Relaxed structures from a DFT study of these cases:
- solid Ga(C5H6ClO2)3 (C5H6ClO2 has SMILES CC(=O)C(Cl)=C(C)[O-]); molecular crystal, 2 formula units per primitive cell, hypothetical packing copied from the Al analogue
- gaseous Ga(C5H6ClO2)3 (C5H6ClO2 has SMILES CC(=O)C(Cl)=C(C)[O-]); 2 formula units per primitive cell, hypothetical packing copied from the Al analogue

They can include metastable forms, forms that only their symmetry keeps from distorting, and reference structures, such as a clean host or a free molecule. Many lattices were held, and may come from another functional.

The crystal (Ga(C5H6ClO2)3), relaxed in rev-vdW-DF2 with the lattice free:
{"group": "C2/c", "cell": {"a": 12.657, "b": 9.858, "c": 15.39, "beta": 106.64}, "sites": [["C", "4e", 0, 0.3138, 0.75], ["C", "8f", 0.0034, 0.281, 0.4374], ["C", "8f", 0.0435, 0.3033, 0.9846], ["C", "8f", 0.0902, 0.1878, 0.4453], ["C", "8f", 0.103, 0.3791, 0.7849], ["C", "8f", 0.1412, 0.1573, 0.377], ["C", "8f", 0.2074, 0.2989, 0.8186], ["C", "8f", 0.2339, 0.057, 0.3953], ["Cl", "4e", 0, 0.1356, 0.75], ["Cl", "8f", 0.1411, 0.1043, 0.5497], ["Ga", "4e", 0, 0.3509, 0.25], ["H", "8f", 0.0181, 0.3513, 0.5728], ["H", "8f", 0.0653, 0.2057, 0.9593], ["H", "8f", 0.1159, 0.3696, 0.0062], ["H", "8f", 0.1957, 0.4051, 0.5498], ["H", "8f", 0.2079, 0.2453, 0.8816], ["H", "8f", 0.2085, 0.0391, 0.9196], ["H", "8f", 0.2156, 0.2212, 0.7696], ["H", "8f", 0.2216, 0.1323, 0.1675], ["H", "8f", 0.241, 0.4611, 0.6663], ["O", "8f", 0.0394, 0.3521, 0.1344], ["O", "8f", 0.1128, 0.2112, 0.2976], ["O", "8f", 0.1143, 0.4912, 0.2913]]}

A free molecule (15 C, 3 Cl, 1 Ga, 18 H and 6 O atoms), relaxed in rev-vdW-DF2:
43
pbc="F F F"
H -2.579 4.226 0.164
H -3.371 3.569 1.598
H -3.601 2.756 0.006
H 0.961 2.825 4.064
H 1.948 3.453 2.744
H 2.203 1.764 3.306
H -1.41 -4.223 2.171
H -3.048 -3.565 2.16
H -1.771 -2.752 3.138
H -1.806 -1.764 -3.539
H -3.077 -2.824 -2.826
H -1.443 -3.453 -3.04
H 1.434 3.041 -2.551
H 2.367 1.929 -3.614
H 3.175 2.695 -2.246
H 2.923 -3.044 0
H 4.309 -1.934 -0.294
H 3.51 -2.7 -1.667
Cl -0.787 4.413 2.46
Cl -2.535 -4.41 -0.515
Cl 4.149 -0.003 -2.429
O -1.711 1.274 0.276
O 0.687 0.855 1.657
O -1.08 -1.272 1.357
O -1.11 -0.855 -1.409
O 0.662 1.257 -1.116
O 1.296 -1.259 -0.03
C -0.655 2.815 1.746
C -1.847 -2.813 -0.282
C 2.634 -0.002 -1.542
C -1.699 2.404 0.888
C 0.458 2.032 2.122
C -1.609 -2.401 1.048
C -1.628 -2.031 -1.437
C 1.8 1.128 -1.697
C 2.36 -1.131 -0.738
C -2.89 3.287 0.65
C 1.455 2.543 3.122
C -1.985 -3.283 2.204
C -2.013 -2.543 -2.796
C 2.215 2.272 -2.579
C 3.331 -2.276 -0.667
Ga -0.223 0 0.13

A free molecule (15 C, 3 Cl, 1 Ga, 18 H and 6 O atoms), relaxed in rev-vdW-DF2:
43
pbc="F F F"
H -2.649 3.804 -0.031
H -3.294 3.248 1.514
H -3.625 2.297 0.018
H 1.191 2.796 3.717
H 2.085 3.347 2.3
H 2.415 1.709 2.964
H -2.053 -4.311 2.088
H -3.244 -3.059 2.444
H -1.582 -2.91 3.117
H -2.096 -1.886 -3.542
H -3.64 -2.269 -2.705
H -2.438 -3.542 -2.921
H 1.312 3.021 -2.534
H 2.751 2.238 -3.284
H 2.926 3.083 -1.745
H 3.392 -2.909 -0.08
H 4.552 -1.565 0.193
H 4.307 -2.17 -1.447
Cl -0.692 4.222 2.111
Cl -3.557 -3.913 -0.312
Cl 4.54 0.653 -1.721
O -1.652 0.909 0.221
O 0.834 0.654 1.466
O -0.803 -1.583 1.255
O -1.022 -1.153 -1.506
O 0.65 1.049 -1.298
O 1.516 -1.392 -0.255
C -0.557 2.581 1.506
C -2.296 -2.697 -0.223
C 2.89 0.261 -1.269
C -1.643 2.078 0.757
C 0.6 1.854 1.865
C -1.725 -2.453 1.045
C -1.918 -2.072 -1.431
C 1.891 1.203 -1.595
C 2.668 -0.999 -0.669
C -2.884 2.901 0.554
C 1.637 2.457 2.77
C -2.173 -3.229 2.251
C -2.557 -2.464 -2.733
C 2.234 2.463 -2.338
C 3.794 -1.976 -0.493
Ga -0.088 -0.276 -0.022
